Relaxed surfaces of Al5BO9 (Cmc21)

Miller indices refer to the conventional cell with roughly a = 5.7 Å, b = 15.0 Å, c = 7.7 Å. A slab's termination, or an adsorbate's site, needn't be the most stable one. Unless it was free, the lattice is the bulk crystal's, which may come from another functional.

A (100) slab (40 Al, 8 B and 72 O atoms), relaxed in r2SCAN:
120
Lattice="7.6976 0 0 0 14.9965 0 0 0 25.3582" pbc="T T F"
O 7.402 3.066 6.761
O 3.554 11.931 6.761
O 4.768 0.8 7.183
O 0.919 14.197 7.183
Al 6.193 1.905 7.251
Al 2.345 13.091 7.251
Al 7.614 4.032 8.21
Al 3.765 10.964 8.21
B 4.234 0.242 8.304
B 0.385 14.755 8.304
O 7.132 0.785 8.359
O 1.255 5.318 8.412
O 6.509 5.616 8.431
O 3.786 6.49 8.393
O 7.635 8.507 8.393
O 2.66 9.381 8.431
O 5.104 9.678 8.412
O 3.283 14.211 8.359
O 5.573 3.168 8.47
O 1.724 11.829 8.47
Al 4.903 4.944 8.61
Al 0.161 6.765 8.638
Al 4.01 8.231 8.638
Al 1.054 10.052 8.61
O 4.658 0.753 9.564
O 0.809 14.243 9.564
O 0.055 3.046 9.743
O 3.904 11.95 9.743
O 3.794 4.491 9.832
Al 2.435 5.701 9.825
Al 6.284 9.295 9.825
O 7.643 10.505 9.832
Al 6.232 1.897 9.853
Al 2.383 13.1 9.853
O 0.979 6.929 10.226
O 4.828 8.068 10.226
Al 3.797 0.774 11.155
O 6.905 0.811 11.185
O 2.621 2.144 11.25
Al 1.059 3.056 11.172
Al 4.908 11.941 11.172
O 6.47 12.852 11.25
O 3.056 14.185 11.185
Al 7.646 14.222 11.155
O 5.225 2.582 11.27
Al 3.754 3.584 11.326
O 1.854 4.633 11.282
O 3.237 6.72 11.314
O 7.086 8.277 11.314
O 5.703 10.364 11.282
Al 7.603 11.413 11.326
O 1.376 12.414 11.27
B 0.401 7.382 11.396
B 4.25 7.614 11.396
Al 6.249 1.782 12.631
O 0.033 2.943 12.571
O 0.833 6.861 12.591
O 4.681 8.135 12.591
O 3.882 12.054 12.571
Al 2.4 13.214 12.631
Al 2.4 5.716 12.727
Al 6.249 9.281 12.727
O 4.681 0.637 12.768
O 3.882 4.555 12.787
O 0.033 10.441 12.787
O 0.833 14.36 12.768
B 4.25 0.116 13.962
O 7.086 0.779 14.044
Al 7.603 3.915 14.032
Al 3.754 11.082 14.032
O 3.237 14.218 14.044
B 0.401 14.881 13.962
O 5.703 2.865 14.076
O 1.376 4.916 14.088
O 6.47 5.354 14.108
O 2.621 9.642 14.108
O 5.225 10.081 14.088
O 1.854 12.131 14.076
Al 4.908 4.442 14.186
O 3.056 6.687 14.173
Al 7.646 6.724 14.204
Al 3.797 8.273 14.204
O 6.905 8.31 14.173
Al 1.059 10.554 14.186
O 4.828 0.569 15.132
O 0.979 14.427 15.132
Al 6.284 1.797 15.534
O 7.643 3.007 15.526
Al 2.383 5.601 15.505
Al 6.232 9.395 15.505
O 3.794 11.99 15.526
Al 2.435 13.2 15.534
O 3.904 4.452 15.615
O 0.055 10.544 15.615
O 0.809 6.745 15.794
O 4.658 8.252 15.794
Al 4.01 0.733 16.72
Al 1.054 2.554 16.748
Al 4.903 12.443 16.748
Al 0.161 14.264 16.72
O 2.66 1.882 16.928
O 5.104 2.18 16.947
O 1.724 4.331 16.888
O 5.573 10.666 16.888
O 1.255 12.816 16.947
O 6.509 13.114 16.928
O 7.635 1.009 16.965
O 3.283 6.713 17
O 7.132 8.284 17
O 3.786 13.988 16.965
Al 3.765 3.466 17.148
B 0.385 7.257 17.054
B 4.234 7.74 17.054
Al 7.614 11.531 17.148
Al 2.345 5.593 18.107
Al 6.193 9.403 18.107
O 0.919 6.698 18.175
O 4.768 8.298 18.175
O 3.554 4.433 18.598
O 7.402 10.564 18.598

A (100) slab (60 Al, 12 B and 108 O atoms), relaxed in r2SCAN with the first 72 atoms held:
180
Lattice="7.6976 0 0 0 14.9965 0 0 0 31.0362" pbc="T T F"
O 0.782 6.782 12.454
O 4.631 8.214 12.454
O 0.118 2.854 12.638
O 3.967 12.143 12.638
Al 6.275 1.739 12.668
O 3.967 4.645 12.72
Al 2.426 5.759 12.69
Al 6.275 9.237 12.69
O 0.118 10.352 12.72
Al 2.426 13.258 12.668
O 4.631 0.716 12.904
O 0.782 14.281 12.904
B 4.136 0.23 14.099
O 6.993 0.696 14.099
O 5.778 2.867 14.099
Al 7.694 3.833 14.099
Al 4.994 4.453 14.099
O 1.412 4.956 14.099
O 6.561 5.282 14.099
Al 7.694 6.654 14.099
O 2.987 6.815 14.099
O 6.836 8.182 14.099
Al 3.845 8.342 14.099
O 2.712 9.714 14.099
O 5.261 10.04 14.099
Al 1.145 10.544 14.099
Al 3.846 11.164 14.099
O 1.929 12.129 14.099
O 3.144 14.301 14.099
B 0.287 14.767 14.099
O 4.631 0.716 15.293
O 0.782 14.281 15.293
Al 6.275 1.739 15.529
O 3.967 4.645 15.477
Al 2.426 5.759 15.507
Al 6.275 9.237 15.507
O 0.118 10.352 15.477
Al 2.426 13.258 15.529
O 0.118 2.854 15.559
O 3.967 12.143 15.559
O 0.782 6.782 15.743
O 4.631 8.214 15.743
O 6.836 0.683 16.938
Al 3.845 0.844 16.938
O 2.712 2.216 16.938
O 5.261 2.542 16.938
Al 1.145 3.045 16.938
Al 3.846 3.666 16.938
O 1.929 4.631 16.938
O 3.144 6.802 16.938
B 0.287 7.268 16.938
B 4.136 7.728 16.938
O 6.993 8.194 16.938
O 5.778 10.365 16.938
Al 7.694 11.331 16.938
Al 4.994 11.951 16.938
O 1.412 12.454 16.938
O 6.561 12.78 16.938
Al 7.694 14.152 16.938
O 2.987 14.313 16.938
O 0.782 6.782 18.132
O 4.631 8.214 18.132
Al 6.275 1.739 18.346
O 0.118 2.854 18.316
O 3.967 12.143 18.316
Al 2.426 13.258 18.346
O 3.967 4.645 18.398
Al 2.426 5.759 18.368
Al 6.275 9.237 18.368
O 0.118 10.352 18.398
O 4.631 0.716 18.582
O 0.782 14.281 18.582
O 7.426 3.014 6.775
O 3.577 11.983 6.775
O 4.771 0.788 7.235
O 0.922 14.209 7.235
Al 6.202 1.881 7.283
Al 2.353 13.115 7.283
Al 7.611 3.998 8.221
Al 3.762 10.999 8.221
O 3.811 6.49 8.299
O 7.66 8.506 8.299
B 4.24 0.243 8.364
O 7.13 0.777 8.42
O 1.266 5.281 8.371
O 6.526 5.611 8.373
O 2.677 9.385 8.373
O 5.115 9.716 8.371
O 3.281 14.219 8.42
B 0.391 14.753 8.364
O 5.609 3.171 8.485
Al 0.181 6.759 8.538
Al 4.03 8.238 8.538
O 1.761 11.826 8.485
Al 4.915 4.96 8.562
Al 1.066 10.036 8.562
O 4.67 0.755 9.618
O 0.821 14.242 9.618
O 0.069 3.034 9.785
O 3.814 4.508 9.794
Al 2.427 5.687 9.784
Al 6.276 9.309 9.784
O 7.663 10.489 9.794
O 3.918 11.963 9.785
Al 6.26 1.869 9.889
Al 2.411 13.128 9.889
O 0.983 6.932 10.124
O 4.832 8.065 10.124
Al 3.829 0.808 11.232
O 6.893 0.761 11.237
Al 1.09 3.053 11.207
O 3.218 6.744 11.231
O 7.067 8.253 11.231
Al 4.939 11.943 11.207
O 3.044 14.235 11.237
Al 7.678 14.189 11.232
O 2.661 2.174 11.263
O 5.254 2.573 11.303
Al 3.792 3.611 11.298
O 1.885 4.634 11.272
B 0.376 7.353 11.284
B 4.225 7.643 11.284
O 5.734 10.363 11.272
Al 7.64 11.386 11.298
O 1.405 12.424 11.303
O 6.51 12.823 11.263
Al 7.64 3.887 19.738
O 1.405 4.925 19.733
O 5.254 10.071 19.733
Al 3.792 11.109 19.738
B 4.225 0.145 19.752
O 7.067 0.755 19.805
O 5.734 2.865 19.765
Al 4.939 4.445 19.83
O 6.51 5.324 19.773
O 3.044 6.737 19.8
Al 7.678 6.691 19.804
Al 3.829 8.306 19.804
O 6.893 8.26 19.8
O 2.661 9.672 19.773
Al 1.09 10.552 19.83
O 1.885 12.132 19.765
O 3.218 14.242 19.805
B 0.376 14.851 19.752
O 4.832 0.566 20.912
O 0.983 14.43 20.912
Al 2.411 5.629 21.147
Al 6.26 9.367 21.147
O 7.663 2.991 21.242
O 3.814 12.006 21.242
Al 6.276 1.811 21.253
O 3.918 4.464 21.251
O 0.069 10.532 21.251
Al 2.427 13.185 21.253
O 0.821 6.744 21.418
O 4.67 8.253 21.418
Al 4.03 0.74 22.498
Al 1.066 2.538 22.474
Al 4.915 12.459 22.474
Al 0.181 14.257 22.498
O 1.761 4.327 22.551
O 3.281 6.721 22.616
O 7.13 8.276 22.616
O 5.609 10.669 22.551
O 7.66 1.008 22.737
O 2.677 1.887 22.664
O 5.115 2.217 22.665
B 0.391 7.255 22.672
B 4.24 7.742 22.672
O 1.266 12.779 22.665
O 6.526 13.109 22.664
O 3.811 13.989 22.737
Al 3.762 3.5 22.815
Al 7.611 11.496 22.815
Al 2.353 5.617 23.753
O 0.922 6.71 23.801
O 4.771 8.286 23.801
Al 6.202 9.38 23.753
O 3.577 4.485 24.261
O 7.426 10.512 24.261
